Relaxed structures: amorphous Zn62Sn23In15 oxide

A learned potential made each cell by melting and quenching, and DFT then relaxed it at 0 K.

A cell of the glass, with its volume free (In6O56Sn10Zn27), relaxed in r2SCAN+rVV10:
99
Lattice="10.7795 0 0 0 10.7795 0 0 0 10.7795" pbc="T T T"
Zn 0.785 4.532 0.116
Sn 5.255 7.601 0.133
Zn 9.219 2.256 0.198
O 3.6 6.432 0.187
O 3.675 9.052 0.3
In 3.853 4.375 0.593
O 0.421 9.177 0.603
In 1.936 7.695 0.673
Zn 7.711 10.238 0.691
O 9.936 3.986 0.932
Zn 1.097 0.206 0.995
Zn 6.021 1.343 1.104
O 7.962 1.378 1.395
O 8.651 6.559 1.446
O 4.779 2.683 1.537
Zn 9.739 8.277 1.603
O 1.919 3.685 1.835
O 5.834 10.309 1.837
O 5.92 7.555 2.05
Zn 3.986 9.823 2.194
Zn 3.062 1.983 2.26
Zn 10.04 5.546 2.295
O 0.025 1.174 2.443
O 0.469 7.095 2.423
O 8.574 9.62 2.416
O 2.471 0.205 2.484
Zn 0.174 3.051 2.537
O 4.277 5.159 2.526
O 2.977 8.137 2.743
Zn 7.32 6.318 2.888
In 8.894 0.748 3.236
Zn 5.34 3.619 3.2
Zn 4.481 6.94 3.225
Zn 6.764 9.099 3.166
Zn 2.62 4.562 3.418
O 10.146 4.338 3.758
O 3.576 2.894 3.93
O 6.815 4.634 3.926
Zn 1.084 0.266 3.995
Sn 1.495 7.748 4.03
O 7.792 7.652 4.229
O 7.585 1.884 4.493
Zn 8.434 3.727 4.457
O 1.941 5.856 4.615
O 0.292 9.152 4.736
O 5.44 9.26 4.705
O 10.146 0.732 4.964
O 4.883 6.578 5.069
Zn 9.342 8.281 5.298
O 2.617 0.303 5.435
O 1.19 2.953 5.504
Zn 0.279 4.906 5.61
O 4.989 1.506 5.749
Zn 5.858 4.807 5.725
Zn 6.459 7.731 5.722
Sn 3.123 2.396 5.806
O 2.596 8.185 5.76
Sn 4.52 10.328 6.049
O 9.364 3.796 6.193
O 3.988 4.281 6.244
Sn 3.262 6.321 6.237
O 10.238 6.673 6.223
Sn 6.961 1.509 6.372
Sn 10.478 1.944 6.474
O 8.037 8.479 6.832
In 1.498 9.649 6.839
O 6.751 5.999 6.924
Zn 8.513 6.616 7.201
O 6.264 10.606 7.187
O 1.648 5.415 7.258
O 8.686 1.527 7.447
O 6.706 3.27 7.352
O 0.677 0.593 7.632
O 2.937 2.292 7.815
O 3.518 9.938 7.753
Sn 8.722 3.612 8.118
O 3.998 6.416 8.076
O 10.74 3.079 8.288
In 3.184 4.367 8.347
In 0.313 6.623 8.325
O 0.501 8.681 8.36
Zn 7.356 9.433 8.385
Zn 5.787 5.808 8.567
O 9.179 5.543 8.75
Sn 1.405 1.827 9.132
Zn 6.061 2.707 9.256
O 4.905 4.185 9.541
O 5.71 8.949 9.48
Zn 10.368 9.88 9.617
Sn 4.232 10.381 9.591
O 5.617 0.995 9.945
O 7.89 3.359 9.918
O 8.497 9.646 9.897
O 2.18 3.568 10.024
O 2.569 0.588 10.225
O 6.601 6.322 10.212
O 10.697 1.098 10.346
O 0.778 6.348 10.334
Zn 8.322 5.46 10.605

A cell of the glass, with its volume free (In6O55Sn10Zn26), relaxed in r2SCAN+rVV10:
97
Lattice="10.5921 0 0 0 10.5921 0 0 0 10.5921" pbc="T T T"
O 10.344 5.55 0.121
Zn 0.867 1.247 0.411
O 4.754 2.166 0.405
Zn 1.617 6.036 0.381
Zn 3.104 3.082 0.693
O 3.198 7.126 0.658
Zn 9.192 7.21 0.963
Sn 9.35 3.975 1.098
O 6.42 0.146 1.25
O 6.033 6.674 1.336
O 3.932 9.462 1.397
Zn 6.24 2.656 1.49
O 2.63 4.705 1.471
In 6.183 8.69 1.572
Sn 8.382 0.285 1.658
Zn 3.952 0.772 1.733
Zn 4.305 5.72 1.759
O 8.4 8.768 1.803
O 2.14 1.676 1.909
O 0.656 7.492 1.949
O 10.341 0.215 1.957
O 8.136 2.429 1.977
O 8.69 5.644 2.175
Sn 2.567 8.204 2.275
O 5.593 4.317 2.36
O 0.002 3.359 2.499
Zn 6.878 5.714 2.877
Zn 1.822 3.815 3.001
Zn 10.276 9.021 2.987
O 5.149 1.566 3.083
Zn 0.518 1.517 3.163
O 1.67 9.578 3.438
Zn 10.142 6.17 3.478
O 3.672 6.882 3.47
O 7.937 0.293 3.709
O 5.677 8.883 3.728
Zn 8.546 2.853 3.952
Zn 5.098 3.337 3.972
O 1.166 5.313 4.178
Sn 5.968 0.221 4.257
O 9.582 7.828 4.39
O 3.243 3.49 4.459
O 9.088 4.706 4.701
O 6.166 6.166 4.662
O 10.101 1.879 4.82
Zn 2.979 5.427 4.767
O 6.794 3.201 4.931
Sn 4.834 7.607 5.108
In 2.218 10.016 5.344
O 4.252 0.116 5.368
Zn 8.752 0.423 5.558
O 2.914 8.138 5.784
In 0.149 4.58 5.87
In 7.459 5.103 5.87
O 6.79 0.551 6.085
O 10.447 9.98 6.056
Zn 3.108 2.471 6.158
Sn 9.694 8.129 6.346
O 3.831 5.903 6.479
Zn 0.363 1.593 6.586
O 0.537 6.565 6.625
O 2.125 0.828 6.814
Zn 6.334 2.33 6.755
O 1.429 3.334 6.809
O 5.684 8.365 6.767
O 8.306 6.723 7.017
Zn 5.166 10.248 7.076
O 4.533 3.032 7.332
Sn 2.375 7.019 7.46
O 7.096 4.035 7.578
O 8.204 9.292 7.582
O 9.377 1.409 7.718
Zn 5.053 4.827 7.723
O 9.78 4.297 7.969
Sn 6.93 7.795 8.295
O 10.481 8.291 8.327
O 2.872 8.524 8.586
Zn 2.499 10.518 8.586
O 4.426 0.197 8.732
In 9.907 6.276 8.741
Sn 9.679 10.172 8.727
O 6.711 1.783 8.79
Sn 8.377 2.918 8.809
O 5.672 6.231 8.814
In 1.067 3.659 8.865
O 1.724 5.709 8.909
Zn 4.496 2.117 9.069
O 0.84 0.047 9.526
O 2.434 2.386 9.606
Zn 6.409 0.177 9.806
O 8.215 7.035 9.774
O 6.015 8.814 9.827
Zn 4.093 8.443 10.043
O 8.511 0.159 10.205
O 10.11 2.725 10.202
O 7.735 4.066 10.417
Zn 6.749 5.725 10.366

A cell of the glass, with its volume free (In8O57Sn9Zn27), relaxed in r2SCAN+rVV10:
101
Lattice="10.9032 0 0 0 10.9032 0 0 0 10.9032" pbc="T T T"
O 6.787 9.238 0.258
O 3.285 5.989 0.411
O 6.061 6.48 0.358
O 9.698 9.54 0.386
O 1.563 3 0.715
Zn 0.742 9.838 1
O 4.365 2.698 1.267
O 7.321 0.758 1.444
O 10.155 1.821 1.376
O 7.043 4.047 1.436
Zn 0.264 6.514 1.543
In 3.11 4.341 1.837
O 9.278 6.649 2.062
Zn 9.498 8.58 2.116
Sn 6.467 5.858 2.195
In 6.121 2.284 2.251
Zn 3.451 7.039 2.273
In 6.806 9.635 2.282
O 1.591 0.071 2.426
Sn 0.947 1.963 2.496
O 0.594 8.445 2.486
O 1.753 5.888 2.572
Zn 8.968 1.063 2.777
O 4.597 5.523 2.817
O 6.49 7.677 3.158
O 8.703 9.966 3.243
O 3.432 8.608 3.331
O 2.225 3.197 3.356
O 5.7 10.546 3.731
Zn 9.244 5.938 3.811
Sn 1.73 9.511 3.823
O 7.602 2.073 3.912
O 7.448 5.15 3.876
O 10.534 1.69 3.967
O 5.128 2.925 4.196
Zn 1.285 6.113 4.351
Zn 4.901 8.968 4.613
Zn 3.352 3.225 4.921
O 2.459 0.092 5.021
Sn 6.787 3.609 5.045
O 10.597 5.242 5.028
Zn 9.163 9.261 5.019
Zn 6.774 6.911 5.104
O 8.668 7.406 5.215
O 0.161 9.743 5.214
In 6.833 0.543 5.265
In 0.596 0.953 5.628
O 1.751 7.423 5.621
O 5.104 7.552 5.939
O 1.648 2.746 6.033
Zn 10.778 3.712 6.241
O 6.577 5.134 6.289
Zn 3.762 0.173 6.402
O 3.397 4.682 6.411
Zn 9.734 6.466 6.445
O 5.497 10.282 6.403
O 8.304 10.384 6.386
O 7.017 2.279 6.594
Zn 1.007 8.777 6.794
O 10.075 1.934 6.871
Zn 4.837 5.85 6.963
O 4.073 1.932 7.127
Zn 2.023 6.167 7.087
O 9.327 4.715 7.445
O 2.77 9.673 7.513
Zn 4.229 8.326 7.595
Zn 9.524 0.152 7.723
Sn 2.645 3.272 7.74
Zn 6.906 9.819 7.78
O 10.804 7.142 7.91
Zn 8.665 2.595 8.042
O 1.128 4.648 8.068
Zn 7.434 5.072 8.074
O 0.196 10.006 8.164
In 5.72 2.159 8.389
O 3.255 6.78 8.436
O 5.909 6.101 8.662
O 8.304 8.658 8.789
O 1.663 1.889 8.895
O 5.572 8.734 8.883
O 6.669 0.462 9.134
O 7.246 3.392 9.117
Sn 10.4 5.404 9.092
Sn 1.98 10.518 9.154
O 4.046 3.55 9.296
O 9.344 1.108 9.445
In 10.278 8.489 9.564
O 8.476 6.009 9.764
Sn 6.957 7.538 9.823
O 3.781 0.23 9.913
Zn 4.59 5.494 9.955
Zn 2.245 7.063 10.079
Zn 5.4 10.207 10.141
O 9.935 3.776 10.151
O 1.589 8.868 10.268
Sn 10.876 2.043 10.398
O 0.309 6.582 10.51
Zn 8.133 0.037 10.652
In 3.187 2.046 10.651
Zn 8.027 4.225 10.747
O 1.148 0.468 10.778

A cell of the glass, with its volume free (In6O56Sn10Zn27), relaxed in r2SCAN+rVV10:
99
Lattice="10.7259 0 0 0 10.7259 0 0 0 10.7259" pbc="T T T"
O 9.018 2.023 0.057
Zn 4.666 7.423 0.373
O 1.798 0.545 0.459
In 1.27 8.23 0.614
Zn 10.578 0.714 0.666
In 8.466 8.884 0.716
O 8.721 4.991 0.832
In 7.136 1.617 0.929
O 6.073 3.414 0.88
Zn 4.32 2.413 1.076
O 5.944 6.136 1.21
O 10.384 9.478 1.186
Zn 9.688 3.291 1.377
Sn 1.943 4.98 1.446
O 0.472 6.415 1.639
O 7.418 10.403 1.672
O 0.83 3.433 1.837
O 4.561 0.816 2.111
Zn 2.67 0.327 2.171
O 4.846 8.42 2.165
O 9.805 1.328 2.34
O 3.435 3.665 2.256
O 3.278 6.272 2.276
O 8.212 7.582 2.295
O 1.988 9.061 2.462
Zn 5.718 10.027 2.488
Sn 9.413 5.983 2.563
In 5.025 4.91 2.787
Zn 6.392 7.295 2.813
Zn 0.233 10.078 3.026
O 7.049 2.111 3.085
O 9.415 4.083 3.276
Zn 8.373 0.485 3.442
Sn 3.265 7.943 3.513
O 1.446 0.822 3.618
Zn 0.115 2.412 3.678
O 6.885 5.151 3.743
Zn 5.365 1.458 3.89
Zn 2.617 3.302 4.055
O 9.549 9.843 4.317
O 9.894 6.63 4.406
O 6.383 10.461 4.446
Sn 7.932 3.416 4.467
O 5.044 7.247 4.481
O 3.706 9.56 4.744
O 3.718 1.817 4.789
O 4.063 4.589 4.807
O 9.168 1.841 4.955
O 1.026 3.786 5.043
O 2.281 6.88 5.004
Zn 2.518 0.308 5.234
Zn 9.17 8.187 5.292
Zn 0.599 5.782 5.45
Zn 7.06 6.177 5.464
O 6.447 2.615 5.672
Sn 5.475 9.054 5.721
O 7.273 8.038 5.879
Zn 4.477 3.066 5.975
In 10.063 0.17 6.081
Zn 7.008 0.839 6.146
O 8.156 4.65 6.1
Sn 3.89 6.216 6.067
O 1.214 0.815 6.557
Zn 0.902 2.79 6.706
O 5.709 5.65 6.819
O 10.037 8.894 6.96
O 4.373 7.964 7.084
O 5.814 10.418 7.207
Zn 6.515 3.931 7.337
O 8.437 0.494 7.387
O 10.712 6.058 7.38
O 2.872 5.512 7.645
O 9.994 2.923 7.804
O 4.826 2.985 7.81
In 9.197 4.789 7.905
O 2.008 2.93 8.278
Zn 9.322 7.534 8.327
Zn 5.959 6.851 8.378
O 3.42 0.029 8.58
Zn 5.026 1.189 8.662
Zn 1.489 6.423 8.746
Zn 10.55 9.587 8.739
Zn 3.863 8.906 8.807
Zn 6.885 9.786 8.786
Sn 8.738 1.782 8.85
O 7.622 3.596 8.946
Sn 3.559 4.123 8.994
O 7.905 6.236 8.951
O 0.007 0.666 9.247
Sn 2.037 1.229 9.318
O 8.592 9.134 9.441
O 5.193 5.283 9.519
O 0.35 7.839 9.472
O 6.787 0.952 9.599
O 5.699 8.38 9.565
O 3.707 2.356 10.063
O 2.206 5.083 10.215
O 3 7.887 10.241
Sn 6.949 4.939 10.534
